Relaxed structures from a DFT study of Si on Hf's site next to interstitial Li in HfO2 (P21/c)

They can include metastable forms, forms that only their symmetry keeps from distorting, and reference structures, such as a clean host or a free molecule. Many lattices were held, and may come from another functional. Learned potentials proposed many of the starting structures, and made any amorphous part.

A supercell with the defect (31 Hf, 1 Li, 64 O and 1 Si atoms, charge -1), relaxed in r2SCAN:
97
Lattice="1.7293 0 -10.4475 9.3624 0 5.2101 -5.1136 -10.3633 0.0068" pbc="T T T"
O -1.291 -8.676 -9.645
Hf 0.394 -2.367 -9.368
Hf -2.484 -10.153 -8.904
O -0.74 -6.071 -8.659
O 4.314 -0.917 -8.582
O 1.056 -3.859 -7.968
O 1.047 -9.05 -7.941
O 1.572 -6.539 -7.736
O 1.516 -1.34 -7.741
O -1.735 -9.482 -7.024
O 3.362 -4.291 -6.983
Hf -0.019 -5.423 -6.751
Hf 5.109 -5.401 -6.728
Hf 5.116 -0.234 -6.727
Hf 2.094 -2.812 -6.366
Hf 2.192 -7.998 -6.308
Hf 7.291 -2.81 -6.334
O -1.205 -6.913 -6.032
O 3.919 -6.925 -6.048
O 3.773 -1.63 -5.94
O 5.921 -4.072 -5.391
O 0.582 -3.944 -5.354
O 0.581 -9.075 -5.331
O 5.728 -9.132 -5.33
O 6.415 -1.147 -5.249
O 6.229 -6.527 -5.099
O 1.118 -6.437 -5.11
O 1.073 -1.209 -5.128
O -2.207 -8.62 -4.401
O 2.909 -8.61 -4.408
O 2.687 -3.263 -4.375
O 7.991 -3.369 -4.343
Si 4.003 -2.191 -4.278
Hf -0.468 -7.554 -4.139
Hf 4.649 -7.57 -4.138
Hf -0.45 -2.369 -4.14
Li 6.154 -2.479 -3.842
Hf -3.427 -10.1 -3.691
Hf 1.727 -10.144 -3.716
Hf 1.744 -4.967 -3.689
Hf 6.875 -5.023 -3.693
O 3.518 -5.969 -3.479
O 8.605 -0.826 -3.456
O -1.628 -6.038 -3.421
O 3.388 -0.84 -3.437
O 5.305 -9.051 -2.729
O 0.168 -9.009 -2.724
O 0.183 -3.846 -2.716
O 5.47 -3.965 -2.582
O 5.793 -6.574 -2.519
O 0.693 -6.501 -2.51
O 0.668 -1.327 -2.503
O 5.947 -1.224 -2.379
O -2.613 -9.497 -1.808
O 2.525 -9.443 -1.813
O 2.509 -4.305 -1.811
O 7.72 -4.301 -1.801
Hf 4.258 -0.245 -1.553
Hf -0.893 -5.397 -1.524
Hf 4.269 -5.346 -1.549
Hf 9.31 -0.2 -1.548
Hf 1.339 -7.977 -1.092
Hf 6.437 -8.003 -1.096
Hf 1.323 -2.803 -1.087
Hf 6.448 -2.824 -1.075
O -2.056 -6.921 -0.81
O 3.054 -6.886 -0.826
O 3.039 -1.711 -0.806
O 8.188 -1.741 -0.825
O -0.232 -9.124 -0.12
O 4.843 -9.074 -0.119
O -0.247 -3.934 -0.107
O 4.847 -3.914 -0.074
O 0.253 -6.436 0.108
O 5.371 -6.413 0.097
O 0.265 -1.259 0.114
O 5.344 -1.262 0.12
O 2.058 -8.615 0.816
O 2.055 -3.458 0.805
O 7.18 -3.447 0.823
Hf -1.304 -7.578 1.077
Hf 3.782 -7.52 1.065
Hf 3.791 -2.378 1.083
Hf 0.891 -10.155 1.518
Hf 0.898 -4.967 1.525
Hf 6.001 -4.959 1.529
O 2.624 -6.019 1.795
O 7.737 -0.85 1.774
O 4.405 -9.002 2.507
O 4.429 -3.846 2.492
O 4.938 -6.511 2.72
O 4.924 -1.352 2.672
O 1.624 -9.521 3.429
O 6.765 -4.324 3.419
Hf 8.466 -0.229 3.696
Hf 5.574 -8.006 4.134
O 7.353 -1.782 4.372

A supercell with the defect (31 Hf, 1 Li, 64 O and 1 Si atoms, charge -1), relaxed in HSE06:
97
Lattice="1.7293 0 -10.4475 9.3624 0 5.2101 -5.1136 -10.3633 0.0068" pbc="T T T"
O -1.281 -8.691 -9.661
Hf 0.391 -2.365 -9.366
Hf -2.478 -10.153 -8.903
O -0.751 -6.086 -8.641
O 4.304 -0.93 -8.565
O 1.069 -3.858 -7.975
O 1.058 -9.052 -7.948
O 1.562 -6.536 -7.727
O 1.504 -1.339 -7.732
O -1.724 -9.466 -7.04
O 3.372 -4.278 -6.999
Hf -0.024 -5.421 -6.75
Hf 5.107 -5.402 -6.728
Hf 5.115 -0.232 -6.726
Hf 2.101 -2.812 -6.367
Hf 2.198 -7.997 -6.307
Hf 7.294 -2.809 -6.331
O -1.216 -6.895 -6.014
O 3.91 -6.908 -6.029
O 3.762 -1.612 -5.929
O 5.937 -4.081 -5.401
O 0.592 -3.94 -5.364
O 0.591 -9.07 -5.339
O 5.74 -9.133 -5.338
O 6.413 -1.142 -5.25
O 6.22 -6.532 -5.09
O 1.107 -6.436 -5.101
O 1.06 -1.209 -5.119
O -2.195 -8.637 -4.418
O 2.92 -8.628 -4.426
O 7.996 -3.377 -4.355
O 2.699 -3.279 -4.394
Si 4.006 -2.193 -4.278
Hf -0.471 -7.553 -4.139
Hf 4.646 -7.57 -4.136
Hf -0.456 -2.367 -4.14
Li 6.152 -2.477 -3.842
Hf -3.422 -10.098 -3.691
Hf 1.731 -10.144 -3.717
Hf 1.747 -4.966 -3.686
Hf 6.879 -5.022 -3.692
O 3.506 -5.988 -3.458
O -1.639 -6.055 -3.402
O 3.37 -0.861 -3.418
O 8.595 -0.842 -3.439
O 5.316 -9.055 -2.736
O 0.178 -9.011 -2.733
O 0.193 -3.847 -2.723
O 5.481 -3.977 -2.578
O 5.783 -6.575 -2.511
O 0.683 -6.499 -2.502
O 0.655 -1.325 -2.494
O 5.939 -1.221 -2.373
O -2.603 -9.479 -1.825
O 2.535 -9.427 -1.83
O 2.518 -4.291 -1.825
O 7.734 -4.283 -1.819
Hf 4.255 -0.246 -1.553
Hf -0.897 -5.397 -1.523
Hf 4.265 -5.347 -1.548
Hf 9.305 -0.201 -1.547
Hf 1.343 -7.978 -1.092
Hf 6.442 -8.004 -1.097
Hf 1.327 -2.803 -1.085
Hf 6.452 -2.826 -1.076
O -2.068 -6.904 -0.791
O 3.043 -6.873 -0.808
O 3.029 -1.694 -0.788
O 8.175 -1.723 -0.807
O -0.222 -9.122 -0.127
O 4.855 -9.072 -0.126
O -0.237 -3.933 -0.114
O 4.856 -3.91 -0.078
O 0.242 -6.439 0.116
O 5.359 -6.413 0.105
O 0.256 -1.262 0.124
O 5.333 -1.263 0.126
O 2.068 -8.632 0.799
O 2.065 -3.473 0.79
O 7.19 -3.465 0.804
Hf -1.308 -7.577 1.077
Hf 3.777 -7.52 1.064
Hf 3.787 -2.376 1.084
Hf 0.895 -10.155 1.517
Hf 0.903 -4.967 1.525
Hf 6.004 -4.958 1.531
O 2.615 -6.035 1.81
O 7.725 -0.866 1.791
O 4.416 -9.004 2.499
O 4.44 -3.846 2.486
O 4.928 -6.509 2.728
O 4.913 -1.35 2.676
O 1.634 -9.504 3.412
O 6.775 -4.307 3.404
Hf 8.461 -0.23 3.696
Hf 5.578 -8.006 4.136
O 7.347 -1.769 4.387

A supercell with the defect (31 Hf, 1 Li, 64 O and 1 Si atoms, charge -1), relaxed in PBEsol:
97
Lattice="1.7293 0 -10.4475 9.3624 0 5.2101 -5.1136 -10.3633 0.0068" pbc="T T T"
O -1.292 -8.673 -9.646
Hf 0.395 -2.362 -9.368
Hf -2.487 -10.146 -8.906
O -0.745 -6.07 -8.658
O 4.313 -0.911 -8.586
O 1.053 -3.857 -7.967
O 1.047 -9.048 -7.94
O 1.569 -6.538 -7.738
O 1.515 -1.339 -7.744
O -1.735 -9.482 -7.026
O 3.362 -4.294 -6.989
Hf -0.02 -5.425 -6.752
Hf 5.109 -5.406 -6.729
Hf 5.118 -0.236 -6.729
Hf 2.096 -2.816 -6.365
Hf 2.188 -8.002 -6.309
Hf 7.286 -2.815 -6.336
O -1.21 -6.91 -6.03
O 3.914 -6.923 -6.046
O 3.782 -1.637 -5.952
O 5.909 -4.065 -5.386
O 0.582 -3.944 -5.351
O 0.58 -9.074 -5.33
O 5.728 -9.132 -5.33
O 6.407 -1.148 -5.247
O 6.226 -6.523 -5.103
O 1.117 -6.436 -5.112
O 1.078 -1.213 -5.13
O -2.205 -8.62 -4.402
O 2.911 -8.613 -4.412
O 2.702 -3.276 -4.381
O 7.992 -3.373 -4.349
Si 4.037 -2.201 -4.279
Hf 4.648 -7.566 -4.138
Hf -0.467 -7.547 -4.138
Hf -0.448 -2.365 -4.139
Li 6.2 -2.47 -3.833
Hf -3.423 -10.102 -3.692
Hf 1.721 -10.136 -3.716
Hf 1.741 -4.964 -3.689
Hf 6.869 -5.021 -3.692
O 3.513 -5.975 -3.473
O 8.595 -0.832 -3.453
O -1.632 -6.037 -3.419
O 3.399 -0.841 -3.434
O 0.168 -9.007 -2.721
O 5.303 -9.049 -2.729
O 0.183 -3.845 -2.714
O 5.459 -3.957 -2.586
O 5.793 -6.572 -2.522
O 0.69 -6.502 -2.512
O 0.67 -1.328 -2.506
O 5.943 -1.226 -2.377
O -2.611 -9.498 -1.809
O 2.527 -9.443 -1.816
O 2.51 -4.307 -1.812
O 7.718 -4.295 -1.808
Hf -0.892 -5.401 -1.523
Hf 4.269 -5.352 -1.548
Hf 4.26 -0.248 -1.55
Hf 9.311 -0.206 -1.548
Hf 1.336 -7.981 -1.093
Hf 6.433 -8.008 -1.096
Hf 1.321 -2.808 -1.088
Hf 6.443 -2.828 -1.072
O -2.06 -6.921 -0.809
O 3.052 -6.887 -0.824
O 3.038 -1.712 -0.805
O 8.185 -1.74 -0.822
O -0.231 -9.123 -0.117
O 4.844 -9.078 -0.118
O -0.248 -3.934 -0.106
O 4.846 -3.915 -0.071
O 0.251 -6.435 0.106
O 5.37 -6.413 0.094
O 0.263 -1.257 0.111
O 5.343 -1.261 0.12
O 2.061 -8.616 0.814
O 2.055 -3.457 0.804
O 7.182 -3.448 0.821
Hf -1.303 -7.572 1.077
Hf 3.785 -7.518 1.065
Hf 3.79 -2.372 1.084
Hf 0.889 -10.149 1.518
Hf 0.895 -4.962 1.525
Hf 5.997 -4.955 1.528
O 2.622 -6.02 1.796
O 7.735 -0.852 1.777
O 4.408 -9.003 2.507
O 4.428 -3.845 2.494
O 4.936 -6.512 2.717
O 4.923 -1.351 2.671
O 1.627 -9.519 3.426
O 6.766 -4.323 3.416
Hf 8.468 -0.234 3.695
Hf 5.571 -8.011 4.132
O 7.347 -1.78 4.374

A supercell with the defect (31 Hf, 1 Li, 64 O and 1 Si atoms, charge -1), relaxed in RPBE:
97
Lattice="1.7293 0 -10.4475 9.3624 0 5.2101 -5.1136 -10.3633 0.0068" pbc="T T T"
O -1.314 -8.641 -9.613
Hf 0.396 -2.367 -9.371
Hf -2.491 -10.15 -8.904
O -0.72 -6.031 -8.698
O 4.333 -0.881 -8.617
O 1.036 -3.855 -7.958
O 1.031 -9.044 -7.934
O 1.533 -1.344 -7.752
O 1.586 -6.543 -7.748
O -1.76 -9.516 -6.99
O 3.341 -4.323 -6.955
Hf -0.017 -5.424 -6.756
Hf 5.109 -5.397 -6.726
Hf 5.118 -0.235 -6.728
Hf 2.096 -2.814 -6.358
Hf 2.186 -7.998 -6.309
Hf 7.282 -2.813 -6.334
O 3.937 -6.957 -6.082
O -1.183 -6.949 -6.067
O 3.806 -1.673 -5.975
O 5.882 -4.049 -5.373
O 0.566 -9.082 -5.322
O 5.711 -9.132 -5.322
O 0.574 -3.95 -5.34
O 6.42 -1.148 -5.25
O 6.24 -6.514 -5.112
O 1.132 -6.434 -5.123
O 1.092 -1.21 -5.139
O -2.229 -8.585 -4.365
O 2.885 -8.574 -4.374
O 7.977 -3.351 -4.317
O 2.696 -3.251 -4.346
Si 4.046 -2.2 -4.282
Hf -0.466 -7.551 -4.14
Hf 4.649 -7.569 -4.141
Hf -0.448 -2.37 -4.141
Li 6.191 -2.479 -3.836
Hf -3.426 -10.107 -3.691
Hf 1.72 -10.141 -3.716
Hf 1.747 -4.968 -3.693
Hf 6.862 -5.022 -3.693
O -1.606 -6 -3.459
O 3.543 -5.934 -3.517
O 3.429 -0.807 -3.475
O 8.623 -0.796 -3.49
O 0.153 -9.004 -2.714
O 5.288 -9.043 -2.72
O 0.168 -3.842 -2.708
O 5.439 -3.937 -2.594
O 5.808 -6.572 -2.529
O 0.707 -6.506 -2.523
O 0.684 -1.332 -2.514
O 5.957 -1.231 -2.389
O -2.635 -9.535 -1.776
O 2.506 -9.475 -1.78
O 2.486 -4.34 -1.78
O 7.684 -4.34 -1.764
Hf 4.27 -5.346 -1.552
Hf 4.26 -0.248 -1.556
Hf -0.889 -5.396 -1.527
Hf 9.313 -0.204 -1.549
Hf 1.334 -7.976 -1.093
Hf 6.43 -8.003 -1.093
Hf 1.318 -2.805 -1.089
Hf 6.438 -2.823 -1.073
O -2.034 -6.958 -0.85
O 3.075 -6.916 -0.86
O 8.211 -1.779 -0.86
O 3.058 -1.745 -0.839
O -0.247 -9.128 -0.112
O 4.829 -9.083 -0.11
O -0.263 -3.937 -0.098
O 4.831 -3.921 -0.067
O 0.266 -6.43 0.096
O 5.385 -6.41 0.086
O 0.276 -1.252 0.102
O 5.356 -1.259 0.112
O 2.035 -8.581 0.849
O 2.031 -3.424 0.837
O 7.155 -3.41 0.859
Hf -1.302 -7.575 1.073
Hf 3.785 -7.521 1.065
Hf 3.79 -2.376 1.082
Hf 0.887 -10.153 1.518
Hf 0.893 -4.966 1.526
Hf 5.996 -4.96 1.529
O 7.76 -0.815 1.74
O 2.645 -5.986 1.764
O 4.392 -9 2.515
O 4.41 -3.842 2.502
O 4.951 -6.515 2.709
O 4.937 -1.355 2.665
O 1.603 -9.552 3.46
O 6.74 -4.361 3.452
Hf 8.467 -0.23 3.694
Hf 5.571 -8.007 4.13
O 7.367 -1.813 4.339
